Relaxed structures from a DFT study of interstitial H near the interface of Si4O5N2 on Si(001)

They can include metastable forms and reference structures, such as a clean host or a free molecule. Learned potentials proposed many of the starting structures, and made any amorphous part.

A periodic cell (H13N44O108Si308, charge -1), relaxed in HSE06:
473
Lattice="11.5491 11.5491 0 -11.5491 11.5491 0 -0.5436 -0.5228 28.8671" pbc="T T T"
O -0.637 18.846 0.146
O -0.647 7.269 0.162
O -11.094 11.327 0.29
O 0.394 11.343 0.335
O -8.223 11.324 0.364
O 3.307 11.312 0.35
Si -2.317 3.793 0.523
Si -1.247 11.402 0.533
Si 10.361 11.407 0.453
O 5.15 6.036 0.617
Si 4.955 11.265 0.638
Si -2.248 15.372 0.578
O 5.163 17.582 0.619
Si 2.187 3.538 0.678
Si -6.97 7.537 0.69
Si 4.573 7.545 0.683
Si -6.588 11.252 0.651
H 7.975 12.635 0.702
Si 2.202 15.115 0.668
Si -6.371 14.838 0.842
Si 5.197 14.827 0.818
Si -2.085 7.408 1.012
Si -2.071 19 1.004
Si 2.273 7.575 1.052
Si 1.852 11.347 1.144
Si 2.28 19.136 1.056
Si -9.682 11.36 1.153
Si 9.188 13.184 1.53
Si -1.986 13.328 1.835
O -5.985 8.075 1.869
O 5.56 8.081 1.861
Si 1.791 5.51 2.05
Si -1.989 9.548 1.978
Si 9.581 9.584 1.957
Si -6.083 16.79 2.055
Si 5.48 16.773 2.051
Si 1.805 17.072 2.052
Si -2.164 5.455 2.219
Si -6.063 13.014 2.154
Si 5.482 13.015 2.152
Si 1.837 13.379 2.244
Si -2.16 17.061 2.224
Si 1.795 1.829 2.279
Si -6.003 9.664 2.314
Si 5.553 9.674 2.297
Si 1.824 9.419 2.402
Si 1.823 20.978 2.409
Si -0.318 1.873 3.339
Si -3.964 13.271 3.276
Si 7.555 13.307 3.32
Si -0.151 5.527 3.447
Si -4.143 5.588 3.43
Si -3.921 9.646 3.409
Si 7.639 9.667 3.389
Si -0.193 13.407 3.424
Si -0.143 17.109 3.441
Si -4.148 17.156 3.422
Si 3.648 5.558 3.525
Si -0.205 9.442 3.533
Si 3.662 17.105 3.524
Si -0.207 21.021 3.537
Si -7.864 13.275 3.635
Si 3.693 13.28 3.635
Si 3.704 9.571 3.749
Si -7.852 9.568 3.761
Si -4.04 7.598 4.712
Si 7.509 7.621 4.704
Si -4.046 15.202 4.743
Si -0.189 7.478 4.819
Si -0.183 11.443 4.791
Si -3.962 11.483 4.829
Si 7.584 11.494 4.833
Si 11.37 11.499 4.762
Si 7.503 15.209 4.787
Si -0.186 19.055 4.819
Si -0.152 3.653 4.858
Si 3.704 7.516 4.882
Si -7.849 15.231 4.93
Si 3.706 15.233 4.932
Si -0.167 15.253 4.87
Si 3.708 19.061 4.887
Si -7.909 11.455 5.064
Si 3.648 11.454 5.058
Si -2.134 7.526 6.145
Si -2.135 19.085 6.14
Si -2.107 3.703 6.175
Si 1.746 3.69 6.249
Si 1.74 7.53 6.193
Si -5.899 7.552 6.193
Si 5.65 7.558 6.186
Si -5.89 11.428 6.227
Si -2.068 11.443 6.199
Si 5.663 11.423 6.23
Si 9.493 11.448 6.186
Si -5.901 15.223 6.221
Si 1.752 15.235 6.246
Si 5.644 15.231 6.243
Si -2.131 15.251 6.17
Si 1.741 19.083 6.194
Si -9.893 11.435 6.25
Si 1.673 11.434 6.257
Si -2.099 9.476 7.512
Si 1.714 9.473 7.537
Si 9.452 9.487 7.506
Si -2.124 17.183 7.543
Si 1.716 21.029 7.535
Si 1.729 1.78 7.612
Si -5.902 5.632 7.571
Si -2.116 5.626 7.551
Si 1.758 5.63 7.589
Si -5.926 9.482 7.555
Si 5.62 9.481 7.558
Si -5.918 13.317 7.598
Si -2.091 13.343 7.576
Si 1.728 13.329 7.616
Si 5.63 13.314 7.602
Si 9.46 13.341 7.573
Si -5.895 17.179 7.555
Si 1.75 17.18 7.585
Si -0.184 5.638 8.932
Si 3.708 5.639 8.922
Si -7.896 9.497 8.871
Si -4.005 9.49 8.911
Si -0.186 9.487 8.903
Si 3.652 9.495 8.873
Si 7.547 9.493 8.907
Si -7.867 13.303 8.921
Si -4.008 13.309 8.946
Si 3.683 13.302 8.924
Si 7.544 13.308 8.945
Si -4.01 17.182 8.949
Si -0.191 17.185 8.928
Si 3.699 17.188 8.927
Si -0.185 21.037 8.901
Si -0.179 1.781 8.958
Si -4.006 5.631 8.953
Si -0.181 13.331 8.961
Si -0.169 -0.159 10.31
Si -4.021 3.682 10.275
Si -0.167 3.698 10.292
Si -7.887 7.603 10.259
Si -4.012 7.584 10.281
Si -0.167 7.592 10.275
Si 3.666 7.601 10.259
Si 7.537 7.587 10.278
Si -7.884 11.382 10.283
Si -4.02 11.39 10.321
Si -0.171 11.389 10.311
Si 3.663 11.381 10.285
Si 7.53 11.39 10.32
Si -7.858 15.228 10.258
Si -4.022 15.234 10.274
Si -0.169 15.249 10.293
Si 3.689 15.227 10.262
Si -0.17 19.142 10.271
Si -2.104 3.647 11.613
Si 1.777 3.662 11.632
Si -2.081 7.612 11.627
Si -5.962 7.665 11.607
Si 5.589 7.667 11.607
Si -5.945 15.235 11.624
Si -2.106 15.197 11.613
Si 1.775 15.211 11.634
Si 5.604 15.235 11.624
Si -2.082 19.161 11.625
Si 1.752 7.564 11.654
Si -9.781 11.38 11.683
Si -5.979 11.39 11.661
Si -2.088 11.396 11.682
Si 1.766 11.38 11.685
Si 5.571 11.39 11.66
Si 9.462 11.396 11.68
Si 1.749 19.115 11.654
Si -2.06 5.617 12.834
Si -6.006 5.696 12.838
Si 5.543 5.698 12.837
Si -2.061 17.168 12.834
Si 1.761 5.591 12.957
Si -5.98 13.311 13.012
Si 5.569 13.31 13.013
Si 1.761 17.141 12.957
Si -2.1 1.764 13.05
Si -9.744 9.466 13.078
Si -5.929 9.526 13.11
Si -2.098 9.497 13.075
Si 1.805 9.465 13.079
Si 5.621 9.528 13.11
Si 9.452 9.498 13.073
Si -9.798 13.307 13.054
Si -2.101 13.314 13.051
Si 1.75 13.308 13.055
Si -4.028 5.777 14.027
Si -4.028 17.326 14.027
Si -0.207 5.442 14.242
Si -0.208 16.993 14.242
Si 3.701 5.675 14.298
Si 3.701 17.224 14.298
Si -0.179 1.713 14.434
Si -0.149 9.422 14.397
Si -4.064 13.277 14.375
Si -0.18 13.262 14.434
Si 7.486 13.278 14.374
Si -7.872 13.364 14.429
Si 3.677 13.364 14.429
Si -0.149 20.971 14.396
Si -7.833 9.46 14.522
Si 3.716 9.46 14.522
Si -3.99 9.627 14.513
Si 7.56 9.629 14.511
Si -4.217 3.865 15.274
Si -4.218 15.414 15.273
Si -0.12 7.364 15.525
Si -0.121 18.914 15.525
Si -4.014 7.543 15.576
Si 7.535 7.545 15.575
Si 3.608 3.812 15.735
Si 3.609 15.361 15.734
Si -0.265 3.619 15.825
Si -11.734 11.318 15.802
Si -0.186 11.319 15.803
Si -7.816 11.452 15.809
Si 3.732 11.452 15.809
Si -0.266 15.169 15.825
Si -7.805 7.469 15.861
Si 3.743 7.47 15.861
Si -3.932 11.54 16.054
Si 7.619 11.54 16.053
Si -2.483 3.863 16.741
Si -2.485 15.412 16.74
Si -2.062 7.076 16.766
Si -5.928 15.996 16.781
Si 5.622 15.995 16.782
Si -2.063 18.628 16.766
Si -5.76 6.795 16.937
Si 5.789 6.797 16.935
Si 1.696 6.875 16.916
Si 1.696 18.424 16.914
Si -9.803 11.742 17.013
Si 1.746 11.74 17.014
H -9.822 13.241 17.008
H 1.726 13.239 17.009
Si 1.702 4.373 17.054
Si 1.702 15.921 17.052
Si -5.978 11.515 17.31
Si 5.572 11.514 17.307
N -2.258 5.427 17.414
N -2.261 16.978 17.41
Si -1.873 11.514 17.469
Si 9.676 11.511 17.467
O -3.255 2.756 17.759
O -3.257 14.308 17.761
O 1.392 7.832 18.224
O -6.196 10.121 18.208
O 5.355 10.12 18.205
O 1.394 19.383 18.221
O -5.515 15.499 18.327
O 6.037 15.497 18.327
N -1.792 7.636 18.402
O -2.081 10.233 18.443
O 9.465 10.233 18.444
N -5.91 12.899 18.424
N 5.64 12.897 18.421
N -1.792 19.185 18.404
O -1.311 1.112 18.529
O 1.98 3.714 18.542
O -5.253 6.976 18.493
O 6.296 6.978 18.491
O -1.314 12.662 18.534
O 1.98 15.259 18.538
Si -4.656 14.149 18.593
Si 6.896 14.145 18.591
Si -1.855 6.015 18.947
Si -1.857 17.562 18.944
Si -9.708 11.502 19.349
Si -2.167 8.941 19.409
Si 1.842 11.5 19.35
Si -2.167 20.491 19.412
O -0.426 5.458 19.466
Si 4.425 9.948 19.549
O -0.426 17.003 19.456
O -8.133 8.674 19.569
O 3.418 8.673 19.564
Si -7.126 9.949 19.552
N -7.994 11.452 19.61
N 3.556 11.451 19.606
Si 1.812 8.373 19.68
Si 1.81 19.922 19.679
Si -7.017 12.876 19.789
Si 4.535 12.875 19.786
N 1.042 1.492 19.938
Si -4.411 7.072 19.878
N 1.041 13.039 19.939
Si -4.411 18.619 19.876
Si -0.683 1.319 20.03
Si 1.917 3.045 20.021
N -3.752 8.675 20.009
N 7.798 8.672 20.012
N -10.362 9.991 20.036
N 1.19 9.99 20.04
Si -0.683 12.865 20.035
Si 1.918 14.59 20.017
N -3.066 5.938 20.127
O -4.151 13.864 20.094
O 7.402 13.856 20.09
N -3.069 17.48 20.122
N -8.075 14.075 20.569
N 3.475 14.072 20.565
O 1.355 7.107 20.675
O -1.173 9.027 20.74
O 1.35 18.654 20.67
O -1.173 20.58 20.742
Si 0.438 5.712 20.819
O -6.139 9.714 20.808
O 5.409 9.713 20.806
O 7.553 11.245 20.83
O -3.999 11.25 20.816
Si 0.437 17.255 20.81
O -1.405 2.486 20.898
H -5.415 6.849 20.921
H 6.134 6.846 20.919
O -0.933 11.534 20.904
O 10.615 11.539 20.901
O -1.403 14.029 20.909
O 1.317 4.302 20.961
O 1.318 15.848 20.955
Si -4.537 9.746 21.07
Si 7.01 9.741 21.075
Si -0.095 10.186 21.171
Si -4.51 12.739 21.226
Si 7.042 12.738 21.229
Si -0.094 21.741 21.17
N -6.189 12.717 21.334
N 5.363 12.718 21.332
Si -2.54 5.659 21.734
Si -2.545 17.197 21.729
N -0.804 5.886 22.034
N -0.809 17.418 22.021
H -8.651 12.069 22.083
H 2.902 12.06 22.075
Si -7.676 13.161 22.072
Si 3.873 13.157 22.067
O -2.913 4.161 22.208
O -2.919 15.702 22.212
Si -2.298 2.675 22.262
Si -2.302 14.216 22.269
O -3.57 13.211 22.449
O 7.984 13.219 22.447
O -3.472 6.697 22.557
O -4.238 9.269 22.6
O 7.298 9.254 22.602
O -3.475 18.234 22.554
O -10.997 10.368 22.657
O 0.541 10.353 22.662
Si -4.334 7.821 23.323
Si 7.207 7.805 23.322
O 5.62 7.426 23.376
O -5.923 7.451 23.373
O -1.387 2.447 23.565
O -7.596 13.588 23.643
O 3.944 13.585 23.637
O -1.403 13.987 23.581
H 1.226 4.72 23.744
Si -0.604 6.167 23.728
H 1.221 16.244 23.742
Si -0.6 17.705 23.712
O -0.736 19.289 24.047
O -0.762 7.747 24.088
Si -10.54 10.89 24.153
Si 0.997 10.879 24.156
H -4.487 4.377 24.345
N 0.838 5.455 24.318
O -8.327 8.104 24.346
N 0.841 16.994 24.302
O -1.929 5.544 24.446
O 3.218 8.077 24.352
O -9.038 11.491 24.365
O 2.493 11.494 24.356
H -4.486 15.917 24.352
O -1.923 17.097 24.446
O 0.052 0.555 24.599
O 0.029 12.085 24.606
Si -6.849 7.526 24.699
Si 4.699 7.507 24.706
Si -1.067 1.66 24.938
N -3.734 7.756 24.925
Si -7.966 12.59 24.918
Si 3.577 12.581 24.909
N -3.741 19.29 24.923
Si -1.071 13.205 24.953
N 0.873 9.477 25.127
N 0.875 21.035 25.118
N -4.46 4.966 25.163
N -4.448 16.494 25.178
Si -3.184 6.094 25.317
O 9.769 9.895 25.347
Si -3.181 17.636 25.319
Si -0.648 20.3 25.316
O -6.96 6.04 25.367
O 4.604 6.022 25.385
Si -0.648 8.749 25.364
O -6.642 11.813 25.43
O 4.894 11.781 25.399
O -1.766 9.904 25.473
Si -9.362 8.499 25.55
Si 2.186 8.488 25.555
O 9.207 12.448 25.579
O -2.338 12.459 25.63
N -6.183 8.623 25.844
N 5.361 8.616 25.839
O -0.55 2.759 25.989
Si 1.33 5.535 25.974
Si 7.042 8.827 26.046
N 7.267 10.546 26.029
N -4.283 10.554 26.048
O -0.533 14.311 25.988
Si 1.328 17.089 25.957
Si -4.502 8.833 26.053
O -8.511 13.508 26.13
O 3.043 13.499 26.127
Si -5.832 5.159 26.166
O 1.793 7.063 26.219
Si 8.911 10.985 26.209
Si -5.818 16.689 26.183
O 1.789 18.617 26.199
Si -2.653 11.009 26.279
O 2.466 4.463 26.397
O 2.45 16.007 26.382
Si 5.919 11.47 26.641
O -0.661 7.898 26.731
O -8.605 9.361 26.674
O 2.943 9.362 26.667
Si -5.631 11.465 26.67
O -0.682 19.459 26.689
N -6.459 15.224 26.812
N 5.07 15.247 26.787
N -2.688 6.161 26.937
N -2.688 17.707 26.939
N -0.015 5.234 27.009
Si -8.155 14.837 27.028
Si 3.39 14.841 27.011
N -0.017 16.799 26.997
Si -7.109 9.1 27.199
Si 4.44 9.109 27.192
O 6.449 12.886 27.211
O -5.086 12.847 27.314
Si -0.412 3.593 27.362
O -5.267 6.058 27.403
Si -1.1 6.496 27.428
Si -0.405 15.159 27.353
O -5.253 17.574 27.43
Si -1.1 18.064 27.413
O -4.092 8.379 27.562
O 7.442 8.373 27.556
O 9.332 10.909 27.763
Si -3.927 6.791 27.949
N -6.459 10.537 27.897
N 5.083 10.555 27.879
O -2.327 11.006 27.868
Si 6.063 14.315 27.898
Si -5.487 14.299 27.95
Si -3.923 18.342 27.954
O 0.714 2.836 28.221
O 0.711 14.404 28.227
O -1.682 3.558 28.319
O -7.185 7.902 28.261
O 4.366 7.909 28.254
O -1.684 15.118 28.303
O -4.147 3.517 28.395
O -4.132 14.97 28.515
H 1.207 7.286 28.563
H 1.222 18.837 28.562
N -8.37 14.534 28.74
N 3.186 14.544 28.728
